Relaxed structures: Ia-3 Sc2O3(100) on P-421m BaS3(001)

1 cell of Sc2O3(100) on 2 of BaS3(001), with [010] along [110]; the film is strained by −1.3% and −1.3% in the plane and +1.2% along its normal. The learned potential PET-MAD placed the film on the substrate, for up to three pairs of terminations. DFT then relaxed up to 6 Å on each side of the interface, with the rest of the substrate held and the rest of the film rigid, and the same atoms of each slab alone.

The interface (20 Ba, 96 O, 60 S and 64 Sc atoms), relaxed in r2SCAN+rVV10:
240
Lattice="6.8689 6.8689 0 -6.8689 6.8689 0 0 0 56" pbc="T T F"
S -1.218 2.229 6.743
S -1.218 9.098 6.743
S 1.2 4.654 6.756
S 1.2 11.523 6.756
S -0.012 3.437 7.92
S -0.012 10.306 7.92
Ba -0.005 0.014 8.611
Ba -3.438 3.442 8.608
Ba 3.431 3.442 8.608
Ba -0.005 6.883 8.611
S -3.431 6.87 9.48
S 3.437 6.87 9.48
S -2.194 5.627 10.578
S 4.675 5.627 10.578
S -4.672 8.108 10.582
S 2.197 8.108 10.582
S -1.246 2.189 10.845
S 1.236 4.675 10.841
S -1.246 9.058 10.845
S 1.236 11.544 10.841
S -0.002 3.432 11.959
S -0.002 10.301 11.959
Ba 0 0 12.82
Ba -3.434 3.434 12.82
Ba 3.434 3.434 12.82
Ba 0 6.869 12.82
S -3.434 6.869 13.683
S 3.434 6.869 13.683
S -2.204 5.638 14.806
S 4.665 5.638 14.806
S -4.665 8.1 14.806
S 2.204 8.1 14.806
S -1.231 2.204 14.997
S 1.231 4.665 14.997
S -1.231 9.072 14.997
S 1.231 11.534 14.997
S 0 3.434 16.12
S 0 10.303 16.12
Ba 0 0 16.983
Ba -3.434 3.434 16.983
Ba 3.434 3.434 16.983
Ba 0 6.869 16.983
S -3.434 6.869 17.847
S 3.434 6.869 17.847
S -2.204 5.638 18.97
S 4.665 5.638 18.97
S -4.665 8.1 18.97
S 2.204 8.1 18.97
S -1.231 2.204 19.161
S 1.231 4.665 19.161
S -1.231 9.072 19.161
S 1.231 11.534 19.161
S 0 3.434 20.284
S 0 10.303 20.284
Ba 0 0 21.147
Ba -3.434 3.434 21.147
Ba 3.434 3.434 21.147
Ba 0 6.869 21.147
S -3.447 6.859 21.962
S 3.394 6.9 21.953
S -2.229 5.632 23.114
S 4.668 5.685 23.052
S -4.709 8.057 23.078
S 2.193 8.134 23.132
S 1.18 4.78 23.218
S -1.141 2.16 23.281
S -1.222 8.966 23.438
S 1.105 11.578 23.876
S 0.024 3.499 24.35
S -0.17 10.182 24.755
Ba 3.289 3.488 25.072
Ba -3.163 3.343 25.207
Ba -0.134 6.731 25.486
S 3.48 6.747 25.851
Ba 0.097 0.574 25.969
S 4.702 5.569 26.977
S 2.276 8.131 27.006
S -3.761 7.835 27.059
O -1.108 2.471 27.186
S -2.874 5.942 27.168
O 2.014 3.296 27.268
S -1.256 6.014 28.447
Sc -3.25 10.139 28.541
Sc 4.309 9.2 28.569
Sc 0.537 2.928 28.655
Sc 0.616 9.628 28.924
O -1.435 9.466 29.308
O 2.643 9.958 29.445
O 0.477 0.896 29.476
O 0.707 4.77 29.617
O 3.909 4.813 29.712
O 4.111 7.621 29.661
O 2.317 2.728 29.955
O -1.21 2.915 29.959
O 0.453 11.276 29.987
O 0.716 8.122 30.11
Sc 5.767 7.854 30.8
Sc -1.151 8.051 30.849
Sc 2.268 4.617 30.875
Sc -0.823 4.651 30.906
Sc -4.965 7.876 30.882
Sc 2.592 8.144 30.899
Sc -1.405 11.189 30.859
Sc 2.225 11.263 30.963
O -2.719 4.453 31.829
O -3.048 8.045 31.783
O 5.846 6.048 31.864
O 2.192 6.439 31.893
O -4.836 6.104 32.099
O -0.916 6.42 32.123
O 0.471 1.435 32.205
O 0.649 4.206 32.243
O -0.844 9.57 32.158
O 1.975 9.749 32.205
O 3.843 4.297 32.333
O 4.207 8.197 32.299
Sc -2.869 6.253 32.942
Sc 4.015 6.243 33.025
Sc -2.634 9.443 33.34
Sc 0.799 6.012 33.353
Sc 3.785 9.909 33.36
Sc 0.334 13.356 33.351
Sc 0.571 2.819 33.738
Sc 0.557 9.67 33.714
O -1.395 2.634 34.436
O 2.537 2.99 34.437
O 0.396 7.712 34.438
O 0.744 11.65 34.438
O -2.954 4.852 34.532
O 2.612 6.163 34.534
O 5.397 6.329 34.534
O -2.774 7.641 34.532
O 0.739 1.015 34.872
O 0.402 4.609 34.872
O 2.367 9.516 34.872
O -1.227 9.847 34.873
Sc -1.395 4.282 35.837
Sc 2.289 4.531 35.837
Sc 2.039 7.718 35.837
Sc -1.147 7.964 35.837
Sc 5.724 7.964 35.838
Sc -4.332 8.212 35.838
Sc 2.287 11.4 35.836
Sc -0.898 11.645 35.837
O 4.173 4.449 36.802
O -1.067 6.081 36.803
O -4.66 6.413 36.802
O 3.837 8.043 36.801
O -0.823 2.729 37.142
O 1.963 2.896 37.141
O 0.48 8.288 37.141
O 0.661 11.075 37.142
O -3.04 4.276 37.236
O 2.039 6.07 37.239
O 5.971 6.423 37.238
O -2.69 8.216 37.237
Sc -2.863 6.246 37.975
Sc 4.006 6.247 37.975
Sc 0.327 6.491 38.326
Sc 4.248 9.436 38.325
Sc -3.108 9.925 38.326
Sc 0.815 12.872 38.326
Sc 0.57 2.813 38.677
Sc 0.572 9.682 38.677
O 0.396 0.843 39.416
O 0.744 4.781 39.416
O -1.395 9.502 39.413
O 2.537 9.859 39.415
O 3.915 4.852 39.51
O -4.256 6.163 39.511
O -1.472 6.329 39.512
O 4.094 7.641 39.51
O 0.402 11.478 39.85
O 2.367 2.647 39.85
O -1.227 2.978 39.85
O 0.739 7.884 39.85
Sc 2.287 4.531 40.814
Sc -0.898 4.777 40.815
Sc -4.83 7.718 40.815
Sc -1.145 7.964 40.816
Sc 5.722 7.964 40.815
Sc 2.537 8.212 40.815
Sc -1.395 11.151 40.815
Sc 2.289 11.4 40.815
O -2.696 4.449 41.78
O 5.802 6.081 41.781
O 2.209 6.413 41.78
O -3.032 8.043 41.779
O 0.48 1.419 42.119
O 0.661 4.206 42.12
O -0.823 9.598 42.119
O 1.963 9.764 42.118
O 3.829 4.276 42.214
O -4.83 6.07 42.216
O -0.898 6.423 42.215
O 4.179 8.216 42.214
Sc -2.865 6.247 42.9
Sc 4.005 6.246 42.928
Sc 0.79 6.027 43.302
Sc -2.608 9.441 43.295
Sc 3.749 9.921 43.295
Sc 0.352 13.335 43.303
Sc 0.569 9.681 43.63
Sc 0.57 2.813 43.703
O -3.033 4.861 44.399
O -2.699 7.633 44.4
O 0.381 7.743 44.363
O 0.758 11.618 44.362
O -1.405 2.671 44.535
O 2.545 2.955 44.535
O 2.594 6.172 44.474
O 5.414 6.321 44.474
O 0.704 1.033 44.842
O 0.436 4.593 44.842
O 2.383 9.464 44.778
O -1.244 9.898 44.778
Sc -1.543 4.508 45.67
Sc 2.358 4.64 45.693
Sc 5.648 7.854 45.692
Sc -4.188 7.988 45.672
Sc 1.951 7.782 45.785
Sc -0.813 11.58 45.786
Sc -1.187 8.115 45.895
Sc 2.324 11.243 45.898
O 4.185 4.673 46.59
O -1.067 6.189 46.591
O -4.664 6.303 46.587
O 3.821 7.815 46.591
O -2.897 4.275 47.067
O -2.833 8.214 47.07
O 0.506 8.263 47.073
O 0.63 11.099 47.078
O 1.988 5.86 47.381
O 6.022 6.633 47.376
Sc 4.004 6.244 47.681
Sc -5.903 5.905 48.093
Sc -2.865 6.25 48.12
Sc 0.171 6.592 48.095
O -4.473 6.163 49.264
O -1.26 6.331 49.265

The strained slab of Ia-3 Sc2O3(100) alone (96 O and 64 Sc atoms), relaxed in r2SCAN+rVV10:
160
Lattice="6.8689 6.8689 0 -6.8689 6.8689 0 0 0 35.84" pbc="T T F"
O -1.032 2.717 6.976
O 2.173 2.917 6.975
Sc 0.57 2.817 8.11
Sc 4.395 9.33 8.137
Sc -3.255 10.04 8.137
Sc 0.57 9.684 8.537
O -1.451 9.308 8.883
O 2.591 10.061 8.885
O 0.541 0.841 9.169
O 0.6 4.791 9.169
O 3.935 4.834 9.172
O 4.075 7.666 9.172
O 2.378 2.756 9.654
O -1.238 2.876 9.655
O 0.751 8.127 9.651
O 0.389 11.242 9.651
Sc 2.25 4.679 10.342
Sc 5.76 7.822 10.341
Sc -1.068 8.084 10.544
Sc 2.622 8.157 10.453
Sc -1.481 11.213 10.453
Sc 2.208 11.286 10.544
Sc -0.752 4.561 10.566
Sc -4.976 7.941 10.566
O -2.734 4.472 11.4
O -2.995 8.03 11.4
O 5.816 6.036 11.461
O 2.194 6.466 11.461
O -4.841 6.111 11.711
O -0.887 6.39 11.711
O 0.407 1.436 11.84
O 0.733 4.197 11.84
O -0.836 9.609 11.776
O 1.976 9.762 11.776
O 3.813 4.307 11.882
O 4.196 8.195 11.883
Sc -2.864 6.251 12.534
Sc 4.005 6.251 12.606
Sc 0.828 6.012 12.942
Sc -2.644 9.462 12.935
Sc 3.785 9.908 12.935
Sc 0.313 13.359 12.942
Sc 0.571 2.817 13.343
Sc 0.57 9.685 13.316
O -1.395 2.638 14.029
O 2.537 2.994 14.031
O 0.396 7.716 14.031
O 0.744 11.654 14.031
O -2.954 4.857 14.126
O 2.613 6.168 14.127
O 5.397 6.334 14.127
O -2.774 7.645 14.125
O 0.739 1.02 14.466
O 0.402 4.614 14.466
O 2.367 9.52 14.466
O -1.227 9.851 14.466
Sc -1.395 4.287 15.43
Sc 2.289 4.535 15.431
Sc 2.039 7.723 15.431
Sc -1.147 7.969 15.431
Sc 5.724 7.968 15.431
Sc -4.332 8.216 15.431
Sc 2.287 11.404 15.43
Sc -0.898 11.65 15.431
O 4.173 4.453 16.395
O -1.067 6.085 16.396
O -4.659 6.417 16.396
O 3.837 8.047 16.394
O -0.823 2.733 16.735
O 1.963 2.9 16.734
O 0.48 8.292 16.735
O 0.661 11.079 16.735
O -3.04 4.281 16.83
O 2.039 6.075 16.832
O 5.971 6.428 16.831
O -2.69 8.22 16.83
Sc -2.863 6.251 17.569
Sc 4.006 6.251 17.569
Sc 0.327 6.496 17.919
Sc 4.249 9.441 17.919
Sc -3.107 9.93 17.919
Sc 0.815 12.876 17.919
Sc 0.571 2.818 18.27
Sc 0.572 9.687 18.27
O 0.396 0.848 19.009
O 0.744 4.785 19.009
O -1.395 9.507 19.007
O 2.537 9.863 19.008
O 3.915 4.857 19.104
O -4.256 6.168 19.105
O -1.472 6.334 19.105
O 4.094 7.645 19.103
O 2.367 2.652 19.444
O -1.227 2.982 19.444
O 0.739 7.889 19.444
O 0.402 11.483 19.443
Sc 2.287 4.535 20.408
Sc -0.898 4.781 20.409
Sc -4.83 7.723 20.408
Sc -1.144 7.968 20.409
Sc 5.722 7.969 20.408
Sc 2.537 8.216 20.409
Sc -1.395 11.156 20.408
Sc 2.289 11.404 20.408
O -2.696 4.453 21.373
O 5.802 6.085 21.374
O 2.209 6.417 21.373
O -3.032 8.047 21.372
O 0.48 1.423 21.713
O 0.661 4.21 21.713
O -0.823 9.602 21.713
O 1.963 9.769 21.712
O 3.829 4.281 21.807
O -4.83 6.075 21.81
O -0.897 6.428 21.809
O 4.179 8.22 21.808
Sc -2.865 6.252 22.494
Sc 4.005 6.251 22.521
Sc 0.79 6.032 22.895
Sc -2.608 9.446 22.888
Sc 3.749 9.925 22.888
Sc 0.352 13.34 22.896
Sc 0.57 9.686 23.223
Sc 0.57 2.817 23.296
O -3.033 4.865 23.992
O -2.699 7.637 23.993
O 0.381 7.748 23.956
O 0.758 11.623 23.956
O -1.405 2.675 24.128
O 2.545 2.959 24.128
O 2.594 6.177 24.067
O 5.414 6.325 24.068
O 0.704 1.038 24.436
O 0.436 4.597 24.435
O 2.383 9.469 24.372
O -1.244 9.902 24.371
Sc -1.543 4.512 25.263
Sc 2.359 4.645 25.287
Sc 5.648 7.858 25.286
Sc -4.188 7.993 25.265
Sc 1.951 7.786 25.379
Sc -0.813 11.584 25.38
Sc -1.186 8.12 25.488
Sc 2.324 11.248 25.492
O 4.185 4.678 26.183
O -1.067 6.194 26.185
O -4.664 6.307 26.181
O 3.821 7.82 26.184
O -2.897 4.28 26.66
O -2.833 8.219 26.663
O 0.506 8.268 26.667
O 0.63 11.104 26.671
O 1.988 5.865 26.974
O 6.023 6.637 26.97
Sc 4.004 6.249 27.275
Sc -5.903 5.91 27.686
Sc -2.865 6.254 27.714
Sc 0.171 6.596 27.689
O -4.473 6.167 28.857
O -1.26 6.336 28.859

The interface (20 Ba, 96 O, 60 S and 64 Sc atoms), relaxed in r2SCAN+rVV10:
240
Lattice="6.8689 6.8689 0 -6.8689 6.8689 0 0 0 57.6" pbc="T T F"
S -1.218 2.229 7.295
S 1.2 4.654 7.307
S -1.218 9.098 7.295
S 1.2 11.523 7.307
S -0.012 3.437 8.471
S -0.012 10.306 8.471
Ba -0.005 0.014 9.162
Ba -3.438 3.442 9.16
Ba 3.431 3.442 9.16
Ba -0.005 6.883 9.162
S -3.431 6.87 10.031
S 3.437 6.87 10.031
S -2.194 5.627 11.13
S 4.675 5.627 11.13
S -4.672 8.108 11.133
S 2.197 8.108 11.133
S -1.246 2.189 11.396
S 1.236 4.675 11.392
S -1.246 9.058 11.396
S 1.236 11.544 11.392
S -0.002 3.432 12.51
S -0.002 10.301 12.51
Ba 0 0 13.371
Ba -3.434 3.434 13.371
Ba 3.434 3.434 13.371
Ba 0 6.869 13.371
S -3.434 6.869 14.235
S 3.434 6.869 14.235
S -2.204 5.638 15.357
S 4.665 5.638 15.357
S -4.665 8.1 15.357
S 2.204 8.1 15.357
S -1.231 2.204 15.548
S 1.231 4.665 15.548
S -1.231 9.072 15.548
S 1.231 11.534 15.548
S 0 3.434 16.671
S 0 10.303 16.671
Ba 0 0 17.535
Ba -3.434 3.434 17.535
Ba 3.434 3.434 17.535
Ba 0 6.869 17.535
S -3.434 6.869 18.398
S 3.434 6.869 18.398
S -2.204 5.638 19.521
S 4.665 5.638 19.521
S -4.665 8.1 19.521
S 2.204 8.1 19.521
S -1.231 2.204 19.712
S 1.231 4.665 19.712
S -1.231 9.072 19.712
S 1.231 11.534 19.712
S 0 3.434 20.835
S 0 10.303 20.835
Ba 0 0 21.698
Ba -3.434 3.434 21.698
Ba 3.434 3.434 21.698
Ba 0 6.869 21.698
S -3.457 6.876 22.508
S 3.425 6.889 22.558
S -4.727 8.103 23.608
S -2.259 5.628 23.657
S 4.713 5.663 23.65
S 2.215 8.118 23.712
S 1.214 4.734 23.849
S -1.243 9.046 23.795
S -1.202 2.202 23.974
S 1.238 11.505 24.18
S 0.045 3.491 25.019
S -0.079 10.192 25.084
Ba -3.417 10.308 25.626
Ba -0.189 6.873 25.83
Ba -0.03 0.084 26.054
Ba -3.127 3.201 26.322
S 3.391 6.692 26.488
S -3.548 7.078 26.538
S 4.63 5.445 27.648
S -4.675 8.446 27.724
S -2.418 5.903 27.77
S 2.087 7.67 27.807
O -1.832 2.326 28.233
Sc -0.334 2.048 29.644
Sc 2.932 5.717 29.699
Sc 3.526 9.307 29.895
Sc -3.432 9.134 29.986
O 1.376 2.739 30.387
O -3.437 4.347 30.513
O -1.549 9.025 30.487
O -0.097 0.451 30.643
O 3.68 7.222 30.551
O 1.3 5.817 30.694
O 0.06 11.455 30.662
O 3.547 4.182 30.788
O 1.856 9.115 30.954
O -1.674 2.494 31.061
O -3.624 7.595 31.117
Sc -1.356 10.773 31.72
Sc 1.645 11.048 31.668
Sc 1.626 4.142 31.959
Sc -2.124 4.256 32.04
Sc 1.905 7.41 31.963
Sc 5.174 7.425 31.986
Sc -5.445 7.728 31.957
Sc -1.77 7.71 31.988
O -0.216 4.022 32.874
O 5.02 5.594 32.89
O -5.088 5.99 32.9
O 0.126 7.652 32.903
O 1.991 2.498 33.195
O -1.996 5.993 33.175
O 3.52 7.847 33.235
O -2.074 9.201 33.229
O -3.563 3.769 33.263
O 1.911 5.656 33.342
O 0.186 10.695 33.258
O -0.194 0.871 33.368
Sc -0.042 5.833 34.047
Sc -0.019 12.608 34.042
Sc 0.21 2.616 34.411
Sc -3.727 5.574 34.39
Sc 3.651 6.048 34.402
Sc -0.265 9.058 34.395
Sc -3.467 9.263 34.745
Sc 3.398 9.241 34.764
O -1.5 2.199 35.481
O 3.23 4.347 35.483
O -3.291 7.278 35.483
O 1.437 9.424 35.482
O 0.059 4.418 35.577
O -5.507 5.729 35.578
O 5.446 5.895 35.579
O -0.12 7.206 35.577
O 1.607 2.213 35.917
O -3.297 4.175 35.917
O 3.235 7.45 35.917
O -1.668 9.412 35.917
Sc -1.5 3.848 36.882
Sc 1.687 4.096 36.881
Sc -4.934 7.284 36.882
Sc -1.748 7.53 36.882
Sc 5.118 7.529 36.883
Sc 1.437 7.777 36.882
Sc 1.685 10.965 36.882
Sc -1.997 11.211 36.882
O 0.137 0.74 37.846
O -1.828 5.646 37.848
O 1.765 5.978 37.847
O -0.199 10.883 37.847
O -2.072 2.295 38.186
O 3.313 3.772 38.187
O -3.375 7.853 38.186
O 2.011 9.33 38.186
O 0.145 3.842 38.281
O -4.934 5.636 38.283
O 4.871 5.989 38.282
O -0.205 7.781 38.281
Sc -0.031 5.812 39.02
Sc -0.032 12.681 39.02
Sc -0.275 2.133 39.37
Sc 3.159 5.569 39.371
Sc -3.222 6.057 39.371
Sc 0.213 9.491 39.371
Sc -3.467 9.248 39.721
Sc 3.403 9.248 39.722
O 1.437 2.555 40.46
O -3.639 4.347 40.461
O 3.578 7.278 40.46
O -1.5 9.068 40.458
O -0.12 0.337 40.555
O 1.361 5.729 40.556
O -1.423 5.895 40.557
O 0.059 11.287 40.555
O -1.668 2.543 40.895
O 3.572 4.175 40.895
O -3.634 7.45 40.895
O 1.607 9.082 40.895
Sc 1.685 4.096 41.86
Sc -1.997 4.342 41.86
Sc 1.935 7.284 41.86
Sc -1.75 7.529 41.86
Sc 5.121 7.53 41.86
Sc -5.432 7.777 41.86
Sc -1.5 10.717 41.86
Sc 1.687 10.965 41.859
O -0.199 4.015 42.824
O 5.041 5.646 42.825
O -5.104 5.978 42.825
O 0.137 7.608 42.823
O 2.011 2.461 43.163
O -3.555 3.772 43.164
O 3.494 7.853 43.164
O -2.072 9.163 43.164
O -0.205 0.912 43.259
O 1.935 5.636 43.261
O -1.997 5.989 43.26
O 0.145 10.711 43.259
Sc -0.025 5.823 43.977
Sc -0.028 12.664 43.999
Sc 0.229 2.617 44.329
Sc -3.709 5.578 44.336
Sc 3.632 6.001 44.336
Sc -0.271 9.015 44.353
Sc 3.381 9.224 44.694
Sc -3.471 9.319 44.688
O 3.189 4.358 45.445
O -3.294 7.322 45.373
O -1.519 2.192 45.521
O 0.079 4.413 45.453
O 5.444 5.861 45.498
O -0.138 7.218 45.515
O 1.446 9.422 45.455
O -5.483 5.694 45.585
O 1.583 2.189 45.813
O 3.231 7.409 45.842
O -3.306 4.151 45.875
O -1.641 9.472 45.85
Sc -1.371 3.921 46.66
Sc 5.137 7.358 46.713
Sc -4.912 7.363 46.78
Sc -1.795 7.636 46.769
Sc 1.453 7.615 46.818
Sc 1.771 10.931 46.828
Sc 1.71 4.009 47.038
Sc -2.176 11.158 47.003
O 0.125 0.602 47.637
O -1.814 5.675 47.608
O 1.511 5.913 47.782
O 3.294 3.584 48.023
O -0.239 10.871 48.032
O -3.402 7.728 48.074
O 2.029 9.244 48.118
O -0.078 3.737 48.159
O 4.906 6.05 48.218
O -0.293 7.831 48.255
O -4.943 5.431 48.528
Sc -0.1 12.814 48.746
Sc -0.194 5.616 48.875
Sc -3.087 6.129 49.104
Sc 0.41 9.357 49.066
O -1.554 5.967 50.268

The strained slab of Ia-3 Sc2O3(100) alone (96 O and 64 Sc atoms), relaxed in r2SCAN+rVV10:
160
Lattice="6.8689 6.8689 0 -6.8689 6.8689 0 0 0 35.84" pbc="T T F"
O -1.953 2.243 7.016
Sc -0.414 2.061 8.175
Sc 2.949 5.699 8.231
Sc 3.556 9.45 8.408
Sc -3.414 9.126 8.543
O 1.423 2.764 8.777
O 3.653 7.229 9.032
O -3.429 4.464 9.123
O -1.552 9.023 9.063
O -0.117 0.474 9.224
O 1.33 5.823 9.17
O 3.581 4.194 9.288
O 0.051 11.489 9.261
O 1.85 9.156 9.504
O -1.701 2.521 9.672
O -3.637 7.606 9.656
Sc 1.645 11.064 10.241
Sc -1.348 10.783 10.291
Sc 1.6 4.136 10.472
Sc 5.15 7.445 10.518
Sc 1.906 7.452 10.464
Sc -5.472 7.717 10.504
Sc -2.139 4.272 10.623
Sc -1.783 7.709 10.564
O -0.205 4.047 11.411
O 4.997 5.607 11.438
O 0.124 7.657 11.441
O -5.1 6.013 11.467
O 1.979 2.512 11.712
O -3.591 3.786 11.834
O 1.913 5.647 11.84
O -1.995 6.007 11.763
O 3.489 7.858 11.773
O -2.088 9.203 11.79
O 0.171 10.709 11.835
O -0.218 0.887 11.921
Sc -0.03 5.847 12.591
Sc -0.041 12.627 12.595
Sc 3.63 6.06 12.936
Sc -0.276 9.064 12.948
Sc 0.195 2.628 12.954
Sc -3.742 5.586 12.953
Sc 3.379 9.25 13.311
Sc -3.483 9.276 13.293
O -1.516 2.212 14.03
O 3.214 4.359 14.032
O -3.307 7.29 14.032
O 1.421 9.437 14.031
O 0.043 4.431 14.126
O -5.524 5.741 14.127
O 5.43 5.908 14.128
O -0.137 7.219 14.126
O 1.591 2.225 14.466
O -3.313 4.188 14.466
O 3.219 7.462 14.466
O -1.684 9.425 14.466
Sc -1.516 3.861 15.431
Sc 1.67 4.109 15.43
Sc -4.95 7.296 15.431
Sc -1.764 7.543 15.431
Sc 5.102 7.542 15.432
Sc 1.421 7.79 15.432
Sc 1.668 10.978 15.431
Sc -2.013 11.224 15.431
O 0.121 0.752 16.395
O -1.844 5.659 16.397
O 1.748 5.991 16.396
O -0.215 10.896 16.396
O -2.088 2.307 16.735
O 3.297 3.784 16.736
O -3.391 7.866 16.735
O 1.995 9.343 16.735
O 0.129 3.855 16.83
O -4.95 5.649 16.832
O 4.855 6.002 16.831
O -0.222 7.794 16.83
Sc -0.048 5.825 17.569
Sc -0.048 12.694 17.569
Sc -0.291 2.145 17.919
Sc 3.143 5.581 17.92
Sc -3.238 6.07 17.92
Sc 0.196 9.503 17.92
Sc -3.483 9.26 18.271
Sc 3.387 9.26 18.271
O 1.421 2.568 19.009
O -3.655 4.359 19.01
O 3.561 7.29 19.009
O -1.516 9.081 19.007
O -0.137 0.35 19.104
O 1.345 5.741 19.105
O -1.439 5.908 19.105
O 0.043 11.299 19.104
O -1.684 2.556 19.444
O 3.555 4.188 19.444
O -3.65 7.462 19.444
O 1.591 9.094 19.444
Sc 1.668 4.109 20.409
Sc -2.013 4.355 20.409
Sc 1.919 7.296 20.409
Sc -1.767 7.542 20.409
Sc 5.105 7.543 20.409
Sc -5.448 7.79 20.409
Sc -1.516 10.729 20.409
Sc 1.67 10.978 20.408
O -0.215 4.027 21.373
O 5.025 5.659 21.374
O -5.12 5.991 21.374
O 0.121 7.621 21.373
O 1.995 2.474 21.712
O -3.572 3.784 21.713
O 3.477 7.866 21.713
O -2.088 9.176 21.713
O -0.222 0.925 21.808
O 1.919 5.649 21.81
O -2.014 6.001 21.809
O 0.129 10.724 21.808
Sc -0.041 5.836 22.526
Sc -0.044 12.676 22.548
Sc 0.213 2.629 22.878
Sc -3.725 5.59 22.885
Sc 3.616 6.013 22.885
Sc -0.288 9.028 22.902
Sc 3.365 9.236 23.243
Sc -3.487 9.331 23.237
O -3.31 7.334 23.922
O 0.063 4.425 24.002
O 3.173 4.37 23.994
O 5.427 5.874 24.047
O 1.43 9.434 24.004
O -1.536 2.204 24.07
O -5.499 5.706 24.134
O -0.154 7.231 24.064
O 1.567 2.201 24.362
O -3.322 4.163 24.424
O 3.215 7.421 24.391
O -1.657 9.484 24.399
Sc -1.387 3.934 25.209
Sc -4.928 7.376 25.329
Sc 5.121 7.37 25.262
Sc -1.811 7.648 25.318
Sc 1.437 7.628 25.366
Sc 1.754 10.943 25.377
Sc 1.694 4.022 25.587
Sc -2.192 11.17 25.552
O 0.109 0.615 26.186
O -1.83 5.688 26.157
O 1.495 5.926 26.331
O 3.278 3.596 26.572
O -3.418 7.741 26.623
O -0.255 10.884 26.581
O -0.094 3.75 26.708
O 2.013 9.256 26.667
O 4.889 6.063 26.767
O -0.31 7.843 26.804
O -4.959 5.444 27.077
Sc -0.117 12.827 27.295
Sc -0.21 5.628 27.424
Sc 0.393 9.369 27.615
Sc -3.103 6.142 27.653
O -1.57 5.979 28.817
